Relaxed structures: Fm-3m CsF(100) on R-3m RbErS2(0001)

5 cells of CsF(100) on 6 of RbErS2(0001), with [011] along [11-20]; the film is strained by −1.2% and −5.0% in the plane and +1.6% along its normal. The learned potential PET-MAD placed the film on the substrate, for up to three pairs of terminations. DFT then relaxed up to 6 Å on each side of the interface, with the rest of the substrate held and the rest of the film rigid, and the same atoms of each slab alone.

The interface (35 Cs, 18 Er, 35 F, 18 Rb and 36 S atoms), relaxed in r2SCAN+rVV10:
142
Lattice="-1.9996 3.4635 0 -17.9968 -10.3904 0 0 0 57.6" pbc="T T F"
Rb -16.019 -6.94 7.14
Rb -10.021 -3.477 7.14
Rb -4.022 -0.013 7.14
S -17.998 -8.079 9.224
S -14.004 -8.083 9.203
S -11.999 -4.616 9.224
S -8.005 -4.62 9.203
S -6 -1.153 9.224
S -2.006 -1.156 9.203
Er -16.018 -9.246 10.716
Er -13.988 -5.767 10.682
Er -10.019 -5.783 10.716
Er -7.989 -2.304 10.682
Er -4.021 -2.319 10.716
Er -1.99 1.16 10.682
S -15.988 -6.919 12.202
S -12.013 -6.933 12.202
S -9.989 -3.455 12.202
S -6.014 -3.469 12.202
S -3.99 0.008 12.202
S -0.015 -0.006 12.202
Rb -17.997 -8.081 14.521
Rb -13.997 -8.081 14.521
Rb -11.998 -4.618 14.521
Rb -7.999 -4.618 14.521
Rb -5.999 -1.154 14.521
Rb -2 -1.154 14.521
S -15.997 -9.236 16.864
S -13.998 -5.772 16.864
S -9.998 -5.772 16.864
S -7.999 -2.309 16.864
S -3.999 -2.309 16.864
S -2 1.155 16.864
Er -15.997 -6.927 18.325
Er -11.998 -6.927 18.325
Er -9.998 -3.463 18.325
Er -5.999 -3.463 18.325
Er -3.999 0 18.325
Er 0 0 18.325
S -17.997 -8.081 19.785
S -13.997 -8.081 19.785
S -11.998 -4.618 19.785
S -7.999 -4.618 19.785
S -5.999 -1.154 19.785
S -2 -1.154 19.785
Rb -15.997 -9.236 22.129
Rb -13.998 -5.772 22.129
Rb -9.998 -5.772 22.129
Rb -7.999 -2.309 22.129
Rb -3.999 -2.309 22.129
Rb -2 1.155 22.129
S -12.007 -6.932 24.394
S -16.03 -6.946 24.471
S -5.99 -3.458 24.505
S -9.97 -3.447 24.45
S -4 -0.001 24.546
S -0.015 -0.009 24.518
Er -13.974 -8.068 25.898
Er -12.022 -4.632 25.853
Er -8 -4.618 25.926
Er -18.008 -8.088 25.97
Er -6.022 -1.168 25.984
Er -1.987 -1.147 26.003
S -13.962 -5.752 27.304
S -10.035 -5.793 27.285
S -15.992 -9.233 27.427
S -8.028 -2.326 27.466
S -4.042 -2.334 27.451
S -1.97 1.171 27.488
Rb -15.849 -6.841 29.427
Rb -10.222 -3.592 29.397
Rb -4.028 -0.016 29.532
Cs -6.334 -3.657 30.395
Cs -17.822 -10.288 30.515
F -5.731 -0.999 31.548
F -2.518 0.857 31.707
F -16.882 -7.433 31.826
F -9.614 -3.233 31.925
Cs -10.474 -6.042 32.265
Cs -14.071 -8.12 32.408
F -13.293 -5.361 32.38
Cs -3.159 -1.822 32.521
Cs -9.511 -3.179 34.941
Cs -16.928 -7.462 35.032
F -10.394 -5.998 35.128
F -14.063 -8.116 35.221
Cs -6.076 -1.196 35.192
Cs -2.35 0.955 35.181
F -17.645 -10.184 35.345
Cs -13.205 -5.311 35.329
F -6.771 -3.906 35.338
F -3.213 -1.852 35.294
Cs -17.616 -10.168 38.228
Cs -14.017 -8.09 38.228
F -16.816 -7.398 38.228
Cs -10.417 -6.012 38.228
F -13.217 -5.32 38.228
Cs -6.818 -3.934 38.228
F -9.618 -3.241 38.228
Cs -3.219 -1.856 38.228
F -6.018 -1.163 38.228
F -2.419 0.915 38.228
F -17.616 -10.168 41.25
F -14.017 -8.09 41.25
Cs -16.816 -7.398 41.25
F -10.417 -6.012 41.25
Cs -13.217 -5.32 41.25
F -6.818 -3.934 41.25
Cs -9.618 -3.241 41.25
F -3.219 -1.856 41.25
Cs -6.018 -1.163 41.25
Cs -2.419 0.915 41.25
Cs -17.616 -10.168 44.272
Cs -14.017 -8.09 44.272
F -16.816 -7.398 44.272
Cs -10.417 -6.012 44.272
F -13.217 -5.32 44.272
Cs -6.818 -3.934 44.272
F -9.618 -3.241 44.272
Cs -3.219 -1.856 44.272
F -6.018 -1.163 44.272
F -2.419 0.915 44.272
Cs -16.812 -7.391 47.305
Cs -13.213 -5.313 47.305
Cs -9.613 -3.235 47.305
Cs -6.014 -1.157 47.305
Cs -2.415 0.921 47.305
F -17.615 -10.158 47.406
F -14.016 -8.08 47.406
F -10.417 -6.002 47.406
F -6.817 -3.924 47.406
F -3.218 -1.846 47.406
F -16.821 -7.395 50.248
F -13.222 -5.317 50.248
F -9.623 -3.239 50.248
F -6.023 -1.161 50.248
F -2.424 0.917 50.248
Cs -17.617 -10.167 50.392
Cs -14.018 -8.089 50.392
Cs -10.419 -6.011 50.392
Cs -6.819 -3.932 50.392
Cs -3.22 -1.854 50.392

The strained slab of Fm-3m CsF(100) alone (35 Cs and 35 F atoms), relaxed in r2SCAN+rVV10:
70
Lattice="-1.9996 3.4635 0 -17.9968 -10.3904 0 0 0 32" pbc="T T F"
Cs -8.799 -0.474 6.848
Cs -19.596 -6.711 6.852
Cs -16.001 -4.632 6.857
Cs -12.402 -2.551 6.856
Cs -5.199 1.6 6.85
F -16.803 -7.403 7.005
F -13.206 -5.324 7.004
F -9.606 -3.245 7.004
F -6.003 -1.168 7.001
F -2.404 0.909 6.998
F -8.792 -0.485 9.849
F -19.59 -6.716 9.853
F -15.992 -4.639 9.856
Cs -9.585 -3.257 9.949
F -12.392 -2.562 9.855
Cs -5.989 -1.177 9.95
Cs -2.391 0.902 9.946
F -5.197 1.597 9.851
Cs -16.787 -7.41 9.956
Cs -13.188 -5.336 9.951
F -16.787 -7.409 12.988
Cs -19.586 -6.716 12.988
F -13.187 -5.331 12.988
Cs -15.987 -4.638 12.988
F -9.588 -3.253 12.988
Cs -12.388 -2.56 12.988
F -5.989 -1.175 12.988
Cs -8.788 -0.482 12.988
F -2.389 0.903 12.988
Cs -5.189 1.596 12.988
Cs -16.787 -7.409 16.01
F -19.586 -6.716 16.01
Cs -13.187 -5.331 16.01
F -15.987 -4.638 16.01
Cs -9.588 -3.253 16.01
F -12.388 -2.56 16.01
Cs -5.989 -1.175 16.01
F -8.788 -0.482 16.01
Cs -2.389 0.903 16.01
F -5.189 1.596 16.01
F -16.787 -7.409 19.032
Cs -19.586 -6.716 19.032
F -13.187 -5.331 19.032
Cs -15.987 -4.638 19.032
F -9.588 -3.253 19.032
Cs -12.388 -2.56 19.032
F -5.989 -1.175 19.032
Cs -8.788 -0.482 19.032
F -2.389 0.903 19.032
Cs -5.189 1.596 19.032
Cs -16.783 -7.403 22.066
Cs -13.183 -5.325 22.066
Cs -9.584 -3.247 22.066
Cs -5.984 -1.169 22.066
Cs -2.385 0.909 22.066
F -19.585 -6.706 22.166
F -15.986 -4.628 22.166
F -12.387 -2.55 22.166
F -8.787 -0.472 22.166
F -5.188 1.606 22.166
F -16.792 -7.406 25.009
F -13.193 -5.328 25.009
F -9.593 -3.25 25.009
F -5.994 -1.172 25.009
F -2.394 0.906 25.009
Cs -19.588 -6.715 25.152
Cs -15.988 -4.637 25.152
Cs -12.389 -2.559 25.152
Cs -8.789 -0.48 25.152
Cs -5.19 1.598 25.152
